Relaxed structures from a DFT study of these cases:
- a single Pt adatom on W(110)
- a 2-atom Pt cluster on W(110)
- a 3-atom Pt cluster on W(110)
- a 4-atom Pt cluster on W(110)
- a 5-atom Pt cluster on W(110)
- a 6-atom Pt cluster on W(110)

They can include metastable forms and reference structures, such as a clean host or a free molecule. Learned potentials proposed many of the starting structures, and made any amorphous part.

A slab (Pt4W96), relaxed in RPBE with the first 48 atoms held:
100
Lattice="11.0765 -7.8323 0 7.3843 10.443 0 0 0 25.4863" pbc="T T F"
W 7.384 -5.222 2.023
W 10.153 -5.222 2.023
W 3.692 -2.61 2.023
W 6.462 -2.61 2.023
W 9.231 -2.61 2.023
W 12 -2.61 2.023
W 0 0 2.023
W 2.769 0 2.023
W 5.538 0 2.023
W 8.307 0 2.023
W 11.076 0 2.023
W 13.846 0 2.023
W 1.846 2.61 2.023
W 4.615 2.61 2.023
W 7.384 2.61 2.023
W 10.153 2.61 2.023
W 12.923 2.61 2.023
W 15.692 2.61 2.023
W 3.693 5.222 2.023
W 6.462 5.222 2.023
W 9.231 5.222 2.023
W 12 5.222 2.023
W 5.538 7.832 2.023
W 8.307 7.832 2.023
W 9.231 -6.527 4.284
W 5.538 -3.916 4.284
W 8.307 -3.916 4.284
W 11.076 -3.916 4.284
W 1.846 -1.306 4.284
W 4.615 -1.306 4.284
W 7.384 -1.306 4.284
W 10.153 -1.306 4.284
W 12.923 -1.306 4.284
W 0.923 1.306 4.284
W 3.692 1.306 4.284
W 6.462 1.306 4.284
W 9.231 1.306 4.284
W 12 1.306 4.284
W 14.769 1.306 4.284
W 2.769 3.916 4.284
W 5.538 3.916 4.284
W 8.307 3.916 4.284
W 11.076 3.916 4.284
W 13.846 3.916 4.284
W 4.615 6.527 4.284
W 7.384 6.527 4.284
W 10.153 6.527 4.284
W 6.462 9.138 4.284
W 12.929 -5.192 6.516
W 3.688 -2.578 6.537
W 6.464 -2.615 6.546
W 9.233 -2.628 6.545
W 11.997 -2.593 6.545
W 14.766 -2.607 6.546
W 2.769 0.031 6.527
W 5.536 -0.003 6.536
W 8.301 -0.03 6.515
W 4.617 2.614 6.537
W 7.385 2.58 6.527
W 6.465 5.189 6.537
W 11.999 5.252 6.544
W 5.539 7.802 6.544
W 10.159 -5.236 6.559
W 11.071 0.014 6.559
W 13.835 0.011 6.559
W 10.152 2.622 6.588
W 12.914 2.627 6.573
W 15.7 2.594 6.573
W 9.232 5.227 6.602
W 14.78 5.211 6.559
W 8.305 7.827 6.602
W 7.386 10.431 6.587
W 5.546 -3.877 8.718
W 8.323 -3.943 8.731
W 11.086 -3.89 8.734
W 13.844 -3.887 8.719
W 4.62 -1.263 8.712
W 7.386 -1.334 8.719
W 10.144 -1.331 8.734
W 12.908 -1.278 8.731
W 3.698 1.347 8.708
W 6.455 1.263 8.708
W 14.758 1.286 8.73
W 5.534 3.874 8.712
W 13.856 3.935 8.73
W 4.607 6.488 8.718
W 12.05 -6.395 8.757
W 1.899 -1.153 8.8
W 9.18 1.174 8.757
W 11.97 1.333 8.795
W 8.254 3.764 8.799
W 16.645 3.888 8.794
W 11.123 4.051 8.819
W 7.334 6.374 8.814
W 10.204 6.68 8.815
W 6.415 9.004 8.818
Pt 0.037 0.036 10.676
Pt 10.124 2.567 10.677
Pt 9.221 5.225 10.727
Pt 8.325 7.822 10.727

A slab (Pt4W96), relaxed in PBEsol with the first 48 atoms held:
100
Lattice="10.9275 -7.7269 0 7.285 10.3025 0 0 0 25.1433" pbc="T T F"
W 7.285 -5.151 1.995
W 10.017 -5.151 1.995
W 3.643 -2.575 1.995
W 6.375 -2.575 1.995
W 9.106 -2.575 1.995
W 11.838 -2.575 1.995
W 0 0 1.995
W 2.732 0 1.995
W 5.464 0 1.995
W 8.195 0 1.995
W 10.927 0 1.995
W 13.659 0 1.995
W 1.821 2.575 1.995
W 4.553 2.575 1.995
W 7.285 2.575 1.995
W 10.017 2.575 1.995
W 12.749 2.575 1.995
W 15.481 2.575 1.995
W 3.643 5.151 1.995
W 6.375 5.151 1.995
W 9.106 5.151 1.995
W 11.838 5.151 1.995
W 5.464 7.727 1.995
W 8.195 7.727 1.995
W 9.106 -6.439 4.227
W 5.464 -3.863 4.227
W 8.195 -3.863 4.227
W 10.927 -3.863 4.227
W 1.821 -1.288 4.227
W 4.553 -1.288 4.227
W 7.285 -1.288 4.227
W 10.017 -1.288 4.227
W 12.749 -1.288 4.227
W 0.911 1.288 4.227
W 3.643 1.288 4.227
W 6.375 1.288 4.227
W 9.106 1.288 4.227
W 11.838 1.288 4.227
W 14.57 1.288 4.227
W 2.732 3.863 4.227
W 5.464 3.863 4.227
W 8.195 3.863 4.227
W 10.927 3.863 4.227
W 13.659 3.863 4.227
W 4.553 6.439 4.227
W 7.285 6.44 4.227
W 10.017 6.44 4.227
W 6.375 9.015 4.227
W 12.755 -5.121 6.425
W 3.64 -2.543 6.444
W 2.733 0.031 6.434
W 5.462 -0.003 6.446
W 8.189 -0.03 6.424
W 7.284 2.545 6.434
W 4.555 2.579 6.446
W 6.376 5.118 6.444
W 10.023 -5.165 6.467
W 6.378 -2.58 6.455
W 9.109 -2.594 6.454
W 11.835 -2.558 6.454
W 14.566 -2.571 6.455
W 10.921 0.014 6.467
W 13.648 0.012 6.468
W 10.016 2.587 6.497
W 12.742 2.592 6.482
W 15.488 2.559 6.482
W 14.582 5.14 6.468
W 9.108 5.157 6.509
W 11.84 5.182 6.451
W 5.462 7.696 6.451
W 8.194 7.721 6.509
W 7.286 10.291 6.497
W 11.89 -6.298 8.636
W 8.213 -3.893 8.614
W 5.476 -3.826 8.604
W 10.936 -3.835 8.618
W 13.657 -3.833 8.602
W 7.287 -1.318 8.602
W 10.008 -1.316 8.618
W 12.732 -1.258 8.614
W 4.561 -1.246 8.598
W 9.053 1.147 8.636
W 6.366 1.246 8.593
W 3.65 1.33 8.593
W 14.555 1.27 8.618
W 5.456 3.821 8.598
W 13.675 3.881 8.618
W 4.541 6.401 8.604
W 1.874 -1.125 8.675
W 11.799 1.324 8.68
W 8.143 3.701 8.675
W 16.431 3.828 8.679
W 10.977 4.01 8.694
W 7.234 6.274 8.69
W 10.068 6.605 8.69
W 6.324 8.869 8.693
Pt 0.066 0.004 10.5
Pt 9.957 2.567 10.5
Pt 9.093 5.162 10.552
Pt 8.217 7.711 10.552

A slab (Pt4W96), relaxed in RPBE with the first 48 atoms held:
100
Lattice="11.0765 -7.8323 0 7.3843 10.443 0 0 0 25.4863" pbc="T T F"
W 7.384 -5.222 2.023
W 10.153 -5.222 2.023
W 3.692 -2.61 2.023
W 6.462 -2.61 2.023
W 9.231 -2.61 2.023
W 12 -2.61 2.023
W 0 0 2.023
W 2.769 0 2.023
W 5.538 0 2.023
W 8.307 0 2.023
W 11.076 0 2.023
W 13.846 0 2.023
W 1.846 2.61 2.023
W 4.615 2.61 2.023
W 7.384 2.61 2.023
W 10.153 2.61 2.023
W 12.923 2.61 2.023
W 15.692 2.61 2.023
W 3.693 5.222 2.023
W 6.462 5.222 2.023
W 9.231 5.222 2.023
W 12 5.222 2.023
W 5.538 7.832 2.023
W 8.307 7.832 2.023
W 9.231 -6.527 4.284
W 5.538 -3.916 4.284
W 8.307 -3.916 4.284
W 11.076 -3.916 4.284
W 1.846 -1.306 4.284
W 4.615 -1.306 4.284
W 7.384 -1.306 4.284
W 10.153 -1.306 4.284
W 12.923 -1.306 4.284
W 0.923 1.306 4.284
W 3.692 1.306 4.284
W 6.462 1.306 4.284
W 9.231 1.306 4.284
W 12 1.306 4.284
W 14.769 1.306 4.284
W 2.769 3.916 4.284
W 5.538 3.916 4.284
W 8.307 3.916 4.284
W 11.076 3.916 4.284
W 13.846 3.916 4.284
W 4.615 6.527 4.284
W 7.384 6.527 4.284
W 10.153 6.527 4.284
W 6.462 9.138 4.284
W 7.377 -5.216 6.544
W 10.143 -5.237 6.529
W 3.687 -2.607 6.548
W 6.453 -2.608 6.548
W 9.221 -2.633 6.533
W 0.007 -0.005 6.547
W 2.775 0.003 6.548
W 12.94 2.627 6.533
W 15.703 2.625 6.529
W 11.994 5.228 6.548
W 8.306 7.825 6.548
W 12.916 -5.219 6.562
W 11.983 -2.624 6.56
W 14.762 -2.606 6.568
W 5.542 0.007 6.554
W 8.32 -0.006 6.566
W 11.081 -0.003 6.581
W 13.852 0.02 6.56
W 16.611 0.006 6.562
W 4.614 2.619 6.556
W 7.391 2.606 6.564
W 10.163 2.601 6.566
W 6.453 5.22 6.556
W 9.225 5.216 6.553
W 9.227 -6.525 8.704
W 5.515 -3.899 8.732
W 8.287 -3.934 8.715
W 1.862 -1.317 8.732
W 4.604 -1.299 8.732
W 7.366 -1.325 8.723
W 0.926 1.283 8.726
W 3.694 1.307 8.729
W 6.477 1.299 8.73
W 5.519 3.93 8.733
W 8.319 3.903 8.73
W 11.089 3.939 8.723
W 13.856 3.941 8.715
W 7.383 6.524 8.729
W 10.144 6.536 8.732
W 6.484 9.143 8.726
W 11.033 -3.988 8.781
W 10.082 -1.374 8.782
W 12.888 -1.281 8.774
W 9.266 1.28 8.793
W 12.041 1.396 8.782
W 14.822 1.37 8.781
W 2.758 3.892 8.79
W 4.634 6.546 8.79
Pt 12.303 -2.863 10.739
Pt 14.184 -0.202 10.739
Pt 11.158 -0.058 10.696
Pt 12.556 -1.046 12.662

A slab (Pt4W96), relaxed in PBEsol with the first 48 atoms held:
100
Lattice="10.9275 -7.7269 0 7.285 10.3025 0 0 0 25.1433" pbc="T T F"
W 7.285 -5.151 1.995
W 10.017 -5.151 1.995
W 3.643 -2.575 1.995
W 6.375 -2.575 1.995
W 9.106 -2.575 1.995
W 11.838 -2.575 1.995
W 0 0 1.995
W 2.732 0 1.995
W 5.464 0 1.995
W 8.195 0 1.995
W 10.927 0 1.995
W 13.659 0 1.995
W 1.821 2.575 1.995
W 4.553 2.575 1.995
W 7.285 2.575 1.995
W 10.017 2.575 1.995
W 12.749 2.575 1.995
W 15.481 2.575 1.995
W 3.643 5.151 1.995
W 6.375 5.151 1.995
W 9.106 5.151 1.995
W 11.838 5.151 1.995
W 5.464 7.727 1.995
W 8.195 7.727 1.995
W 9.106 -6.439 4.227
W 5.464 -3.863 4.227
W 8.195 -3.863 4.227
W 10.927 -3.863 4.227
W 1.821 -1.288 4.227
W 4.553 -1.288 4.227
W 7.285 -1.288 4.227
W 10.017 -1.288 4.227
W 12.749 -1.288 4.227
W 0.911 1.288 4.227
W 3.643 1.288 4.227
W 6.375 1.288 4.227
W 9.106 1.288 4.227
W 11.838 1.288 4.227
W 14.57 1.288 4.227
W 2.732 3.863 4.227
W 5.464 3.863 4.227
W 8.195 3.863 4.227
W 10.927 3.863 4.227
W 13.659 3.863 4.227
W 4.553 6.439 4.227
W 7.285 6.44 4.227
W 10.017 6.44 4.227
W 6.375 9.015 4.227
W 10.007 -5.167 6.438
W 9.095 -2.597 6.442
W 12.766 2.593 6.442
W 15.492 2.59 6.439
W 7.278 -5.146 6.453
W 12.743 -5.149 6.47
W 3.638 -2.572 6.456
W 6.366 -2.572 6.457
W 11.82 -2.59 6.463
W 14.563 -2.571 6.475
W 0.008 -0.005 6.456
W 2.738 0.004 6.457
W 5.468 0.007 6.462
W 8.207 -0.006 6.475
W 10.93 -0.001 6.489
W 13.667 0.022 6.463
W 16.388 0.005 6.47
W 4.552 2.584 6.466
W 7.292 2.571 6.473
W 10.026 2.567 6.475
W 6.366 5.15 6.466
W 9.101 5.145 6.462
W 11.832 5.158 6.456
W 8.194 7.72 6.457
W 9.104 -6.438 8.59
W 8.174 -3.882 8.599
W 5.439 -3.846 8.614
W 1.837 -1.299 8.614
W 4.542 -1.281 8.614
W 7.265 -1.306 8.608
W 12.711 -1.261 8.63
W 0.914 1.265 8.611
W 3.643 1.291 8.613
W 6.391 1.282 8.613
W 8.207 3.849 8.613
W 5.444 3.878 8.618
W 10.938 3.889 8.608
W 13.67 3.891 8.599
W 7.283 6.437 8.613
W 10.007 6.447 8.614
W 6.397 9.019 8.611
W 10.884 -3.939 8.66
W 13.643 -3.883 8.674
W 9.943 -1.367 8.66
W 15.494 -1.266 8.674
W 9.149 1.258 8.68
W 11.888 1.384 8.66
W 14.627 1.354 8.66
Pt 11.024 -0.068 10.531
Pt 12.119 -2.789 10.576
Pt 13.954 -0.193 10.576
Pt 12.389 -1.033 12.47

A slab (Pt5W96), relaxed in r2SCAN+rVV10 with the first 48 atoms held:
101
Lattice="10.9521 -7.7443 0 7.3014 10.3257 0 0 0 25.2" pbc="T T F"
W 7.301 -5.163 2
W 10.039 -5.163 2
W 3.651 -2.581 2
W 6.389 -2.581 2
W 9.127 -2.581 2
W 11.865 -2.581 2
W 0 0 2
W 2.738 0 2
W 5.476 0 2
W 8.214 0 2
W 10.952 0 2
W 13.69 0 2
W 1.825 2.581 2
W 4.563 2.581 2
W 7.301 2.581 2
W 10.039 2.581 2
W 12.778 2.581 2
W 15.516 2.581 2
W 3.651 5.163 2
W 6.389 5.163 2
W 9.127 5.163 2
W 11.865 5.163 2
W 5.476 7.744 2
W 8.214 7.744 2
W 9.127 -6.454 4.236
W 5.476 -3.872 4.236
W 8.214 -3.872 4.236
W 10.952 -3.872 4.236
W 1.825 -1.291 4.236
W 4.563 -1.291 4.236
W 7.301 -1.291 4.236
W 10.039 -1.291 4.236
W 12.778 -1.291 4.236
W 0.913 1.291 4.236
W 3.651 1.291 4.236
W 6.389 1.291 4.236
W 9.127 1.291 4.236
W 11.865 1.291 4.236
W 14.603 1.291 4.236
W 2.738 3.872 4.236
W 5.476 3.872 4.236
W 8.214 3.872 4.236
W 10.952 3.872 4.236
W 13.69 3.872 4.236
W 4.563 6.454 4.236
W 7.301 6.454 4.236
W 10.039 6.454 4.236
W 6.389 9.035 4.236
W 7.274 2.564 6.448
W 3.678 5.179 6.448
W 7.301 -5.163 6.525
W 10.032 -5.169 6.52
W 12.76 -5.162 6.507
W 3.678 -2.567 6.469
W 6.42 -2.57 6.469
W 9.16 -2.575 6.461
W 11.892 -2.569 6.452
W 2.72 0.01 6.494
W 5.462 0.008 6.48
W 8.21 -0.003 6.468
W 10.952 0 6.465
W 13.695 0.003 6.468
W 4.541 2.582 6.483
W 10.012 2.569 6.452
W 12.745 2.574 6.461
W 15.484 2.57 6.469
W 18.226 2.567 6.469
W 6.411 5.162 6.483
W 9.144 5.162 6.507
W 11.872 5.169 6.52
W 5.49 7.736 6.48
W 8.232 7.734 6.494
W 1.825 -1.291 8.633
W 4.582 -1.254 8.631
W 7.342 -1.269 8.628
W 10.085 -1.278 8.623
W 12.812 -1.267 8.618
W 6.346 1.291 8.626
W 9.093 1.267 8.618
W 11.82 1.278 8.623
W 14.563 1.269 8.628
W 5.476 3.872 8.645
W 4.606 6.453 8.627
W 6.37 8.998 8.631
W 11.742 -6.538 8.716
W 5.599 -3.767 8.714
W 8.358 -3.774 8.712
W 11.078 -3.771 8.704
W 3.6 1.312 8.703
W 8.118 3.777 8.662
W 10.827 3.771 8.703
W 13.547 3.774 8.711
W 16.305 3.768 8.714
W 2.834 3.967 8.662
W 7.353 6.433 8.703
W 10.163 6.538 8.716
Pt 12.752 -5.099 10.543
Pt 9.145 5.102 10.543
Pt 7.298 -5.161 10.576
Pt 10.004 -5.141 10.595
Pt 11.893 5.147 10.595

A slab (Pt5W96), relaxed in r2SCAN+rVV10 with the first 48 atoms held:
101
Lattice="10.9521 -7.7443 0 7.3014 10.3257 0 0 0 25.2" pbc="T T F"
W 7.301 -5.163 2
W 10.039 -5.163 2
W 3.651 -2.581 2
W 6.389 -2.581 2
W 9.127 -2.581 2
W 11.865 -2.581 2
W 0 0 2
W 2.738 0 2
W 5.476 0 2
W 8.214 0 2
W 10.952 0 2
W 13.69 0 2
W 1.825 2.581 2
W 4.563 2.581 2
W 7.301 2.581 2
W 10.039 2.581 2
W 12.778 2.581 2
W 15.516 2.581 2
W 3.651 5.163 2
W 6.389 5.163 2
W 9.127 5.163 2
W 11.865 5.163 2
W 5.476 7.744 2
W 8.214 7.744 2
W 9.127 -6.454 4.236
W 5.476 -3.872 4.236
W 8.214 -3.872 4.236
W 10.952 -3.872 4.236
W 1.825 -1.291 4.236
W 4.563 -1.291 4.236
W 7.301 -1.291 4.236
W 10.039 -1.291 4.236
W 12.778 -1.291 4.236
W 0.913 1.291 4.236
W 3.651 1.291 4.236
W 6.389 1.291 4.236
W 9.127 1.291 4.236
W 11.865 1.291 4.236
W 14.603 1.291 4.236
W 2.738 3.872 4.236
W 5.476 3.872 4.236
W 8.214 3.872 4.236
W 10.952 3.872 4.236
W 13.69 3.872 4.236
W 4.563 6.454 4.236
W 7.301 6.454 4.236
W 10.039 6.454 4.236
W 6.389 9.035 4.236
W 2.722 -0.022 6.432
W 8.229 7.767 6.432
W 10.936 -7.733 6.462
W 7.301 -5.163 6.472
W 10.032 -5.154 6.473
W 3.667 -2.593 6.462
W 6.399 -2.586 6.473
W 9.137 -2.567 6.484
W 11.884 -2.586 6.505
W 5.463 -0.015 6.459
W 8.204 0.016 6.505
W 10.952 0 6.511
W 13.7 -0.017 6.505
W 1.816 2.564 6.459
W 4.553 2.568 6.489
W 7.297 2.585 6.525
W 10.021 2.585 6.505
W 12.767 2.567 6.484
W 15.505 2.586 6.473
W 3.656 5.159 6.524
W 6.398 5.177 6.489
W 9.136 5.18 6.459
W 11.872 5.154 6.473
W 5.489 7.759 6.459
W 11.825 -6.464 8.619
W 9.099 -6.434 8.643
W 5.503 -3.891 8.643
W 8.218 -3.867 8.638
W 10.944 -3.883 8.636
W 1.825 -1.29 8.595
W 4.566 -1.331 8.618
W 7.295 -1.301 8.635
W 10.05 -1.276 8.647
W 3.559 1.162 8.629
W 11.855 1.276 8.647
W 14.61 1.301 8.636
W 17.338 1.332 8.619
W 10.96 3.882 8.635
W 13.686 3.867 8.638
W 10.079 6.464 8.618
W 7.392 6.583 8.629
W 12.858 -1.348 8.749
W 6.298 1.197 8.726
W 2.68 3.756 8.726
W 5.473 3.874 8.684
W 8.272 3.989 8.726
W 4.654 6.547 8.726
W 9.048 1.347 8.754
Pt 4.471 2.406 10.567
Pt 7.281 2.596 10.62
Pt 3.708 5.122 10.617
Pt 6.523 5.308 10.567
Pt 5.471 3.877 12.444

A slab (Pt5W96), relaxed in r2SCAN+rVV10 with the first 48 atoms held:
101
Lattice="10.9521 -7.7443 0 7.3014 10.3257 0 0 0 25.2" pbc="T T F"
W 7.301 -5.163 2
W 10.039 -5.163 2
W 3.651 -2.581 2
W 6.389 -2.581 2
W 9.127 -2.581 2
W 11.865 -2.581 2
W 0 0 2
W 2.738 0 2
W 5.476 0 2
W 8.214 0 2
W 10.952 0 2
W 13.69 0 2
W 1.825 2.581 2
W 4.563 2.581 2
W 7.301 2.581 2
W 10.039 2.581 2
W 12.778 2.581 2
W 15.516 2.581 2
W 3.651 5.163 2
W 6.389 5.163 2
W 9.127 5.163 2
W 11.865 5.163 2
W 5.476 7.744 2
W 8.214 7.744 2
W 9.127 -6.454 4.236
W 5.476 -3.872 4.236
W 8.214 -3.872 4.236
W 10.952 -3.872 4.236
W 1.825 -1.291 4.236
W 4.563 -1.291 4.236
W 7.301 -1.291 4.236
W 10.039 -1.291 4.236
W 12.778 -1.291 4.236
W 0.913 1.291 4.236
W 3.651 1.291 4.236
W 6.389 1.291 4.236
W 9.127 1.291 4.236
W 11.865 1.291 4.236
W 14.603 1.291 4.236
W 2.738 3.872 4.236
W 5.476 3.872 4.236
W 8.214 3.872 4.236
W 10.952 3.872 4.236
W 13.69 3.872 4.236
W 4.563 6.454 4.236
W 7.301 6.454 4.236
W 10.039 6.454 4.236
W 6.389 9.035 4.236
W 9.122 5.141 6.446
W 7.298 -5.151 6.486
W 10.052 -5.173 6.498
W 3.645 -2.577 6.512
W 6.382 -2.569 6.495
W 9.13 -2.591 6.492
W 11.871 -2.593 6.491
W 14.616 -2.561 6.46
W 2.722 -0.016 6.487
W 5.478 0.022 6.463
W 8.213 -0.001 6.482
W 10.952 -0.01 6.481
W 13.685 0.01 6.474
W 16.424 0.007 6.474
W 1.827 2.574 6.506
W 4.57 2.606 6.478
W 7.297 2.585 6.485
W 10.04 2.567 6.472
W 12.775 2.59 6.476
W 15.509 2.587 6.481
W 6.394 5.176 6.454
W 11.865 5.17 6.487
W 8.211 7.724 6.467
W 7.299 10.299 6.468
W 8.213 -3.871 8.641
W 7.292 -1.258 8.635
W 10.055 -1.318 8.639
W 12.786 -1.27 8.64
W 15.516 -1.255 8.624
W 9.124 1.283 8.64
W 11.867 1.289 8.645
W 14.582 1.312 8.643
W 10.96 3.839 8.636
W 8.231 3.862 8.62
W 13.674 3.897 8.639
W 16.417 3.852 8.635
W 7.29 6.435 8.609
W 6.378 9.009 8.63
W 5.47 -3.859 8.712
W 10.992 -3.908 8.706
W 13.731 -3.761 8.683
W 4.587 -1.189 8.705
W 0.858 1.189 8.707
W 3.639 1.329 8.65
W 6.407 1.318 8.693
W 5.529 3.94 8.69
W 9.992 6.342 8.664
W 9.088 8.941 8.721
Pt 11.022 7.611 10.547
Pt 4.854 2.41 10.607
Pt 1.903 2.554 10.561
Pt 2.917 -0.072 10.678
Pt 3.277 1.696 12.556

A slab (Pt5W96), relaxed in RPBE with the first 48 atoms held:
101
Lattice="11.0765 -7.8323 0 7.3843 10.443 0 0 0 25.4863" pbc="T T F"
W 7.384 -5.222 2.023
W 10.153 -5.222 2.023
W 3.692 -2.61 2.023
W 6.462 -2.61 2.023
W 9.231 -2.61 2.023
W 12 -2.61 2.023
W 0 0 2.023
W 2.769 0 2.023
W 5.538 0 2.023
W 8.307 0 2.023
W 11.076 0 2.023
W 13.846 0 2.023
W 1.846 2.61 2.023
W 4.615 2.61 2.023
W 7.384 2.61 2.023
W 10.153 2.61 2.023
W 12.923 2.61 2.023
W 15.692 2.61 2.023
W 3.693 5.222 2.023
W 6.462 5.222 2.023
W 9.231 5.222 2.023
W 12 5.222 2.023
W 5.538 7.832 2.023
W 8.307 7.832 2.023
W 9.231 -6.527 4.284
W 5.538 -3.916 4.284
W 8.307 -3.916 4.284
W 11.076 -3.916 4.284
W 1.846 -1.306 4.284
W 4.615 -1.306 4.284
W 7.384 -1.306 4.284
W 10.153 -1.306 4.284
W 12.923 -1.306 4.284
W 0.923 1.306 4.284
W 3.692 1.306 4.284
W 6.462 1.306 4.284
W 9.231 1.306 4.284
W 12 1.306 4.284
W 14.769 1.306 4.284
W 2.769 3.916 4.284
W 5.538 3.916 4.284
W 8.307 3.916 4.284
W 11.076 3.916 4.284
W 13.846 3.916 4.284
W 4.615 6.527 4.284
W 7.384 6.527 4.284
W 10.153 6.527 4.284
W 6.462 9.138 4.284
W 3.722 -2.597 6.542
W 6.495 -2.601 6.541
W 9.266 -2.605 6.533
W 12.028 -2.598 6.524
W 8.303 -0.004 6.54
W 11.076 0 6.537
W 13.85 0.004 6.54
W 7.356 2.592 6.517
W 10.125 2.598 6.524
W 12.887 2.605 6.533
W 15.658 2.601 6.541
W 18.431 2.597 6.542
W 3.72 5.24 6.517
W 7.384 -5.221 6.603
W 10.146 -5.228 6.598
W 12.905 -5.22 6.584
W 2.749 0.01 6.566
W 5.523 0.009 6.551
W 4.592 2.612 6.555
W 6.484 5.22 6.555
W 9.248 5.22 6.584
W 12.007 5.228 6.598
W 5.554 7.824 6.552
W 8.327 7.822 6.567
W 1.846 -1.305 8.722
W 4.634 -1.269 8.719
W 7.424 -1.285 8.716
W 10.2 -1.292 8.712
W 12.958 -1.28 8.708
W 6.419 1.305 8.716
W 9.195 1.28 8.708
W 11.953 1.293 8.712
W 14.729 1.285 8.716
W 5.538 3.916 8.733
W 4.658 6.528 8.716
W 6.442 9.101 8.72
W 11.875 -6.61 8.814
W 5.664 -3.811 8.812
W 8.456 -3.817 8.81
W 11.205 -3.814 8.802
W 3.644 1.324 8.797
W 8.212 3.817 8.757
W 10.947 3.814 8.802
W 13.697 3.817 8.81
W 16.489 3.811 8.813
W 2.865 4.015 8.757
W 7.433 6.508 8.797
W 10.278 6.611 8.814
Pt 7.386 -5.223 10.708
Pt 10.138 -5.212 10.724
Pt 12.94 -5.18 10.674
Pt 9.214 5.18 10.674
Pt 12.017 5.212 10.724

A slab (Pt5W96), relaxed in PBEsol with the first 48 atoms held:
101
Lattice="10.9275 -7.7269 0 7.285 10.3025 0 0 0 25.1433" pbc="T T F"
W 7.285 -5.151 1.995
W 10.017 -5.151 1.995
W 3.643 -2.575 1.995
W 6.375 -2.575 1.995
W 9.106 -2.575 1.995
W 11.838 -2.575 1.995
W 0 0 1.995
W 2.732 0 1.995
W 5.464 0 1.995
W 8.195 0 1.995
W 10.927 0 1.995
W 13.659 0 1.995
W 1.821 2.575 1.995
W 4.553 2.575 1.995
W 7.285 2.575 1.995
W 10.017 2.575 1.995
W 12.749 2.575 1.995
W 15.481 2.575 1.995
W 3.643 5.151 1.995
W 6.375 5.151 1.995
W 9.106 5.151 1.995
W 11.838 5.151 1.995
W 5.464 7.727 1.995
W 8.195 7.727 1.995
W 9.106 -6.439 4.227
W 5.464 -3.863 4.227
W 8.195 -3.863 4.227
W 10.927 -3.863 4.227
W 1.821 -1.288 4.227
W 4.553 -1.288 4.227
W 7.285 -1.288 4.227
W 10.017 -1.288 4.227
W 12.749 -1.288 4.227
W 0.911 1.288 4.227
W 3.643 1.288 4.227
W 6.375 1.288 4.227
W 9.106 1.288 4.227
W 11.838 1.288 4.227
W 14.57 1.288 4.227
W 2.732 3.863 4.227
W 5.464 3.863 4.227
W 8.195 3.863 4.227
W 10.927 3.863 4.227
W 13.659 3.863 4.227
W 4.553 6.439 4.227
W 7.285 6.44 4.227
W 10.017 6.44 4.227
W 6.375 9.015 4.227
W 6.409 -2.565 6.45
W 9.142 -2.569 6.442
W 11.867 -2.562 6.431
W 8.191 -0.004 6.449
W 10.928 0 6.445
W 13.665 0.004 6.449
W 7.256 2.557 6.426
W 9.988 2.562 6.431
W 12.713 2.569 6.442
W 15.446 2.565 6.45
W 3.671 5.17 6.426
W 7.285 -5.151 6.51
W 10.009 -5.158 6.505
W 12.732 -5.15 6.493
W 3.673 -2.561 6.452
W 2.711 0.01 6.477
W 5.448 0.008 6.461
W 4.53 2.576 6.464
W 18.182 2.561 6.452
W 6.397 5.151 6.464
W 9.123 5.15 6.492
W 11.846 5.158 6.505
W 5.48 7.719 6.461
W 8.216 7.717 6.478
W 1.821 -1.288 8.612
W 7.325 -1.266 8.603
W 10.063 -1.273 8.597
W 12.785 -1.259 8.593
W 4.572 -1.249 8.606
W 6.328 1.285 8.601
W 9.07 1.259 8.593
W 11.792 1.274 8.597
W 14.53 1.266 8.603
W 8.088 3.756 8.635
W 5.464 3.864 8.621
W 2.839 3.97 8.635
W 4.599 6.442 8.601
W 6.356 8.976 8.606
W 11.701 -6.528 8.694
W 5.61 -3.755 8.693
W 8.361 -3.762 8.692
W 11.072 -3.757 8.681
W 3.584 1.316 8.681
W 10.783 3.758 8.68
W 13.495 3.762 8.692
W 16.246 3.755 8.693
W 7.344 6.411 8.681
W 10.155 6.528 8.695
Pt 7.284 -5.151 10.537
Pt 12.726 -5.084 10.501
Pt 9.128 5.083 10.501
Pt 9.987 -5.133 10.551
Pt 11.866 5.136 10.55
